Relaxed structures from a DFT study of a regular O atom near the interface of amorphous HfO2 on amorphous InGaZnO4

They can include metastable forms and reference structures, such as a clean host or a free molecule. Learned potentials proposed many of the starting structures, and made any amorphous part.

A reaction's end (Ga20HHf40In20O160Zn20, charge +1), relaxed in r2SCAN:
261
Lattice="11 0 0 0 11 0 0 0 26.3517" pbc="T T T"
O 7.882 1.056 0.052
O 6.061 8.387 0.099
In 1.719 9.312 0.244
O 5.179 0.07 0.448
O 4.356 5.722 0.504
Ga 0.88 4.328 0.721
O 3.441 8.268 0.672
In 9.559 2.157 0.9
O 10.379 5.601 0.904
Zn 5.248 1.997 1.012
O 0.209 7.969 1.107
O 7.627 9.781 1.521
Zn 6.998 7.552 1.63
O 7.194 5.457 1.712
In 4.836 9.578 1.83
O 0.742 10.302 1.845
In 1.886 1.042 1.922
In 9.699 9.578 1.868
O 0.738 2.834 1.979
O 1.846 5.362 1.986
Zn 7.287 0.604 2.073
O 3.663 2.15 2.198
Ga 9 5.525 2.279
In 3.627 6.627 2.299
O 8.81 7.482 2.323
O 6.634 2.428 2.354
Ga 0.639 6.76 2.452
O 9.272 0.838 2.633
O 9.225 3.663 2.654
O 5.371 7.772 2.801
O 3.193 10.441 2.843
Zn 2.964 3.769 2.911
Zn 6.189 4.218 2.884
O 1.959 7.831 3.127
O 5.848 10.874 3.389
O 4.51 4.883 3.466
Ga 1.585 9.62 3.588
Zn 4.223 0.933 3.728
O 10.464 5.933 3.651
In 0.112 3.848 3.797
Zn 8.136 2.475 3.865
O 10.364 9.312 3.932
O 1.224 0.64 4.096
O 7.683 6.018 4.539
In 9.147 7.628 4.537
In 10.193 0.402 4.604
O 2.003 4.014 4.587
In 5.811 7.228 4.781
Ga 6.839 10.411 4.841
O 3.68 6.839 4.917
O 6.758 3.302 5.028
O 7.319 8.691 4.981
O 8.165 0.719 5.218
O 10.199 2.651 5.204
O 3.736 1.745 5.394
O 2.061 9.446 5.437
In 3.658 4.826 5.559
Ga 7.267 4.835 5.891
In 2.019 0.64 6.096
Zn 5.421 2.186 6.072
Ga 3.001 8.02 6.112
O 5.97 0.108 6.325
O 5.642 5.635 6.317
O 9.927 7.54 6.489
O 10.962 10.762 6.499
O 4.767 8.478 6.694
Zn 0.401 8.818 6.784
Ga 10.633 3.076 6.951
Ga 7.733 1.001 7.087
O 0.076 4.788 7.433
O 8.338 4.911 7.394
O 1.837 7.442 7.394
Ga 4.875 10.151 7.466
O 0.998 1.943 7.611
O 3.288 4.512 7.58
Ga 9.762 6.117 7.595
O 6.459 2.271 7.7
Zn 5.546 6.977 7.742
O 3.139 10.729 7.702
O 9.189 2.186 7.766
Zn 1.746 5.625 8.097
O 8.452 10.61 8.059
In 10.394 0.408 8.443
O 7.195 7.281 8.687
O 0.59 9.547 8.834
In 7.797 3.483 8.924
O 5.741 10.419 9.042
Zn 2.018 2.285 9.172
Ga 4.197 4.538 9.271
O 4.508 6.446 9.269
O 10.253 6.691 9.337
In 7.558 9.204 9.256
Ga 2.372 10.005 9.253
Zn 5.497 1.402 9.438
O 3.93 2.682 9.551
O 6.095 4.483 10.021
O 3.638 8.905 9.986
O 2.394 5.403 10.115
Ga 10.891 8.352 10.077
O 2.151 0.475 10.285
O 7.173 1.969 10.27
O 10.092 0.945 10.409
Ga 3.148 7.148 10.545
O 9.011 3.983 10.591
In 6.329 6.602 10.555
O 9.266 9.053 10.602
Ga 9.626 5.706 10.785
O 1.341 2.762 10.956
O 1.387 7.911 11.075
O 6.481 8.781 11.092
Ga 4.91 9.852 11.087
O 5.062 0.677 11.307
In 8.306 0.657 11.351
Zn 0.647 0.619 11.56
In 3.39 1.842 11.575
Ga 1.701 4.418 11.644
O 8.176 6.445 11.627
Zn 6.762 3.352 11.698
O 10.991 5.22 11.914
O 4.544 6.75 11.889
O 3.494 3.921 12.146
In 9.855 3.239 12.446
In 8.567 8.451 12.547
O 0.276 9.957 12.56
O 4.203 9.415 12.758
O 7.92 2.174 12.883
Ga 4.469 5.224 12.888
Ga 1.046 8.332 12.959
O 8.083 10.512 13.023
O 10.764 1.562 13.196
O 6.197 4.535 13.16
O 2.635 1.016 13.323
O 2.003 6.691 13.444
O 10.38 7.489 13.363
Zn 5.495 8.238 13.439
O 1.167 3.921 13.593
Zn 7.758 5.809 13.725
O 7.2 7.637 13.849
Zn 10.239 10.723 13.93
O 9.369 4.609 13.995
Hf 0.214 5.729 14.127
Zn 3.277 10.32 14.138
Hf 1.419 2.121 14.455
Hf 7.416 0.982 14.612
O 4.253 5.508 14.72
O 1.838 8.854 14.734
O 5.647 2.26 15.055
Hf 2.985 7.128 15.253
O 4.699 8.221 15.288
Hf 5.673 4.237 15.393
O 8.956 10.888 15.388
O 0.658 0.322 15.511
O 8.418 2.367 15.716
O 7.331 5.237 15.724
O 6.083 10.838 15.71
O 2.869 2.608 15.845
O 1.646 5.652 15.832
O 0.075 2.802 15.921
O 10.197 6.017 15.919
O 3.344 10.732 16.044
Hf 9.197 4.265 16.197
Hf 4.521 1.26 16.506
Hf 9.994 1.159 16.566
Hf 5.841 9.033 16.729
Hf 1.294 9.736 16.679
O 7.517 8.028 16.916
O 2.4 7.852 17.125
O 10.806 8.257 17.126
O 5.37 4.262 17.326
Hf 0.606 6.409 17.445
Hf 1.762 3.349 17.467
O 10.889 4.337 17.654
O 10.463 10.599 17.818
O 5.087 7.404 17.862
O 5.844 1.471 18.032
O 8.317 4.609 17.973
Hf 6.778 6.12 18.061
Hf 9.044 8.747 18.127
O 9.323 1.989 18.296
O 3.463 2.283 18.272
O 2.242 10.251 18.324
O 5.095 9.92 18.477
O 1.016 1.957 18.627
O 2.12 5.134 18.561
O 7.953 10.392 18.552
Hf 3.531 8.509 18.94
Hf 5.212 3.213 19.139
O 8.129 7.163 19.174
Hf 9.825 3.79 19.307
O 10.596 6.104 19.33
Hf 9.66 0.432 19.625
Hf 2.537 0.829 19.645
Hf 6.314 0.229 19.714
O 5.842 5.321 19.651
O 1.67 7.751 19.675
O 9.978 8.884 19.972
O 6.832 2.491 20.163
O 4.548 1.244 20.363
Hf 1.391 5.752 20.374
O 0.503 0.158 20.594
O 8.636 4.779 20.565
O 4.282 7.609 20.59
O 2.984 9.91 20.585
O 0.441 4.018 20.724
O 9.686 2.205 20.758
O 4.218 3.83 20.828
O 8.107 0.167 20.912
Hf 9.265 6.7 20.903
Hf 0.802 9.11 21.015
O 2.268 1.984 21.354
Hf 4.76 5.788 21.441
O 5.99 9.899 21.398
Hf 7.522 3.523 21.727
O 0.181 7.003 21.761
O 7.885 7.811 21.846
Hf 0.377 2.215 21.86
O 2.585 5.894 22.003
Hf 4.193 9.194 22.206
Hf 4.133 2.204 22.276
O 6.495 5.195 22.275
Hf 7.901 9.769 22.376
O 2.087 8.68 22.581
O 10.061 9.531 22.56
O 4.071 0.171 22.804
O 6.113 2.463 22.9
O 8.946 5.654 22.891
H 3.165 4.681 22.952
O 5.099 7.364 23.029
O 8.695 2.875 23.248
O 4.008 4.274 23.264
O 0.592 0.799 23.438
O 0.418 3.386 23.505
Hf 7.229 6.726 23.547
Hf 1.515 6.991 23.475
O 8.501 0.1 24.004
O 7.23 8.758 24.098
O 3.212 2.012 24.224
Hf 9.71 4.389 24.317
Hf 10.381 10.404 24.363
O 3.961 9.24 24.483
O 6.112 0.309 24.558
Hf 7.287 2.002 24.594
O 0.08 6.014 24.601
O 2.951 6.336 24.711
Hf 4.115 0.215 24.863
O 5.853 5.823 24.896
O 0.617 8.607 24.872
Hf 1.213 2.028 24.992
O 8.44 6.367 25.299
Hf 4.567 7.445 25.328
Hf 4.058 4.39 25.359
O 8.241 3.614 25.597
O 5.535 3.019 25.722
Hf 7.266 10.021 25.777
O 10.791 0.793 25.907
O 10.761 3.342 25.913
Hf 10.14 7.264 25.875
O 9.296 9.242 25.891
O 2.302 3.657 26.035
O 2.381 0.367 26.114
Zn 7.023 4.987 26.217

A reaction's end (Ga20HHf40In20O160Zn20, charge +1), relaxed in HSE06:
261
Lattice="11 0 0 0 11 0 0 0 26.3517" pbc="T T T"
O 7.902 1.077 0.054
O 6.062 8.407 0.102
In 1.707 9.318 0.252
O 5.18 0.079 0.464
O 4.338 5.752 0.498
Ga 0.874 4.317 0.721
O 3.433 8.291 0.664
In 9.591 2.122 0.915
O 10.39 5.607 0.893
Zn 5.242 2.008 1.021
O 0.189 7.978 1.108
O 7.667 9.787 1.501
Zn 6.991 7.536 1.623
O 7.199 5.444 1.701
In 4.832 9.578 1.823
In 1.889 1.031 1.932
In 9.705 9.551 1.882
O 0.739 10.299 1.853
O 0.747 2.824 1.982
O 1.843 5.36 1.976
Zn 7.29 0.6 2.067
O 3.649 2.143 2.208
Ga 9.007 5.515 2.258
In 3.619 6.633 2.289
O 8.8 7.466 2.33
O 6.616 2.417 2.383
Ga 0.632 6.752 2.437
O 9.238 3.66 2.641
O 9.269 0.85 2.653
O 5.359 7.772 2.79
O 3.195 10.434 2.835
Zn 2.965 3.773 2.91
Zn 6.195 4.221 2.897
O 1.954 7.825 3.103
O 5.859 10.85 3.386
O 4.504 4.895 3.463
O 10.464 5.921 3.634
Ga 1.599 9.614 3.581
Zn 4.234 0.92 3.722
In 0.112 3.845 3.795
Zn 8.146 2.469 3.861
O 10.332 9.299 3.933
O 1.219 0.615 4.1
O 7.67 6.009 4.544
In 9.13 7.61 4.533
In 10.194 0.382 4.606
O 2 4.025 4.582
In 5.807 7.217 4.762
Ga 6.844 10.396 4.844
O 3.684 6.857 4.911
O 6.769 3.297 5.04
O 7.304 8.671 4.973
O 8.174 0.691 5.23
O 10.213 2.643 5.195
O 3.743 1.696 5.404
O 2.054 9.434 5.425
In 3.636 4.862 5.547
Ga 7.254 4.834 5.9
In 2.018 0.617 6.092
Zn 5.43 2.168 6.071
Ga 3.003 8.028 6.113
O 5.978 0.091 6.326
O 5.633 5.645 6.301
O 9.92 7.502 6.474
O 10.96 10.743 6.498
O 4.756 8.479 6.699
Zn 0.389 8.792 6.771
Ga 10.637 3.049 6.947
Ga 7.736 0.981 7.091
O 0.067 4.761 7.434
O 8.32 4.901 7.406
O 1.829 7.422 7.366
Ga 4.873 10.148 7.464
O 1 1.919 7.599
O 3.3 4.524 7.561
Ga 9.759 6.089 7.592
O 6.471 2.249 7.706
Zn 5.534 6.976 7.74
O 3.129 10.701 7.694
O 9.193 2.171 7.767
Zn 1.742 5.61 8.087
O 8.447 10.596 8.072
In 10.387 0.38 8.432
O 7.169 7.297 8.697
O 0.587 9.524 8.832
In 7.797 3.461 8.928
O 5.736 10.41 9.037
Zn 2.024 2.26 9.162
Ga 4.196 4.538 9.261
O 4.501 6.438 9.272
O 10.233 6.663 9.337
In 7.547 9.204 9.269
Ga 2.364 9.995 9.25
Zn 5.498 1.395 9.449
O 3.929 2.691 9.545
O 6.099 4.487 10.009
O 3.62 8.9 10.003
O 2.389 5.399 10.112
Ga 10.885 8.324 10.065
O 2.148 0.469 10.271
O 7.172 1.965 10.284
O 10.091 0.907 10.389
In 6.318 6.605 10.549
O 8.98 3.969 10.625
Ga 3.144 7.138 10.55
O 9.263 9.018 10.595
Ga 9.604 5.692 10.792
O 1.356 2.753 10.948
O 1.375 7.896 11.071
O 6.469 8.782 11.089
Ga 4.898 9.847 11.091
O 5.027 0.672 11.294
In 8.328 0.693 11.366
Zn 0.644 0.622 11.55
In 3.379 1.85 11.565
Ga 1.692 4.409 11.633
O 8.157 6.441 11.621
Zn 6.785 3.384 11.693
O 10.979 5.205 11.91
O 4.54 6.737 11.883
O 3.478 3.921 12.156
In 9.848 3.26 12.487
In 8.566 8.455 12.531
O 0.289 9.963 12.565
O 4.213 9.421 12.769
O 7.924 2.185 12.894
Ga 4.46 5.221 12.891
Ga 1.034 8.332 12.951
O 8.104 10.523 13.007
O 10.763 1.579 13.188
O 6.187 4.541 13.173
O 2.633 1.036 13.316
O 1.994 6.706 13.449
O 10.373 7.491 13.351
Zn 5.506 8.258 13.456
O 1.151 3.927 13.597
Zn 7.745 5.827 13.737
O 7.217 7.662 13.842
Zn 10.244 10.738 13.926
O 9.367 4.628 14.006
Hf 0.216 5.739 14.126
Zn 3.26 10.334 14.128
Hf 1.418 2.127 14.457
Hf 7.418 0.992 14.621
O 4.25 5.517 14.719
O 1.833 8.86 14.739
O 5.651 2.271 15.08
Hf 2.983 7.144 15.252
O 4.707 8.22 15.301
Hf 5.668 4.249 15.402
O 8.952 10.904 15.385
O 0.653 0.328 15.507
O 8.428 2.377 15.716
O 7.329 5.239 15.728
O 6.083 10.846 15.714
O 1.646 5.675 15.828
O 2.866 2.61 15.851
O 0.086 2.803 15.932
O 10.204 6.019 15.922
O 3.337 10.746 16.039
Hf 9.194 4.277 16.201
Hf 4.522 1.26 16.517
Hf 9.996 1.164 16.565
Hf 5.848 9.036 16.738
Hf 1.302 9.743 16.68
O 7.52 8.026 16.933
O 2.406 7.864 17.126
O 10.813 8.259 17.133
O 5.38 4.281 17.338
Hf 0.608 6.411 17.444
Hf 1.761 3.348 17.473
O 10.888 4.341 17.658
O 10.469 10.602 17.806
O 5.1 7.419 17.874
O 5.846 1.481 18.043
O 8.322 4.616 17.976
Hf 6.783 6.127 18.077
Hf 9.053 8.75 18.131
O 9.332 1.979 18.298
O 3.47 2.29 18.271
O 2.25 10.256 18.327
O 5.096 9.932 18.471
O 1.029 1.964 18.638
O 2.111 5.141 18.559
O 7.957 10.391 18.552
Hf 3.534 8.522 18.945
Hf 5.216 3.217 19.146
O 8.144 7.17 19.188
Hf 9.831 3.773 19.307
O 10.6 6.117 19.335
Hf 9.675 0.413 19.629
Hf 6.322 0.236 19.715
Hf 2.544 0.833 19.651
O 5.845 5.33 19.662
O 1.678 7.755 19.68
O 9.99 8.944 19.964
O 6.83 2.5 20.178
O 4.552 1.251 20.366
Hf 1.385 5.758 20.373
O 0.527 0.164 20.597
O 8.644 4.764 20.564
O 4.282 7.619 20.594
O 2.991 9.913 20.586
O 9.717 2.186 20.744
O 0.436 4.023 20.727
O 4.236 3.835 20.839
O 8.111 0.167 20.907
Hf 9.264 6.678 20.909
Hf 0.813 9.115 21.012
O 2.279 1.992 21.359
Hf 4.758 5.802 21.444
O 6.001 9.902 21.395
Hf 7.506 3.545 21.739
O 0.182 7.012 21.754
Hf 0.388 2.213 21.859
O 7.908 7.812 21.858
O 2.583 5.894 22.001
Hf 4.203 9.202 22.206
Hf 4.138 2.206 22.282
O 6.487 5.213 22.283
Hf 7.909 9.771 22.371
O 2.093 8.682 22.577
O 10.065 9.54 22.563
O 4.09 0.178 22.812
O 6.117 2.48 22.918
H 3.161 4.685 22.941
O 8.932 5.641 22.885
O 5.103 7.374 23.023
O 8.702 2.872 23.226
O 3.988 4.269 23.27
O 0.592 0.805 23.441
O 0.417 3.378 23.512
Hf 1.519 6.998 23.469
Hf 7.225 6.737 23.552
O 8.501 0.104 24.006
O 7.225 8.772 24.091
O 3.212 2.001 24.231
Hf 9.712 4.386 24.306
Hf 10.384 10.405 24.363
O 3.97 9.248 24.474
O 6.115 0.329 24.582
Hf 7.306 2.004 24.587
O 0.077 6.021 24.583
O 2.955 6.351 24.703
Hf 4.12 0.215 24.871
O 5.844 5.846 24.901
O 0.627 8.612 24.878
Hf 1.215 2.028 24.992
O 8.443 6.384 25.288
Hf 4.564 7.463 25.334
Hf 4.044 4.415 25.358
O 8.228 3.633 25.547
O 5.524 3.065 25.753
Hf 7.282 10.028 25.773
O 10.804 0.785 25.908
O 10.746 3.33 25.922
Hf 10.142 7.268 25.86
O 9.303 9.238 25.865
O 2.29 3.667 26.024
O 2.382 0.358 26.124
Zn 6.999 4.964 26.209
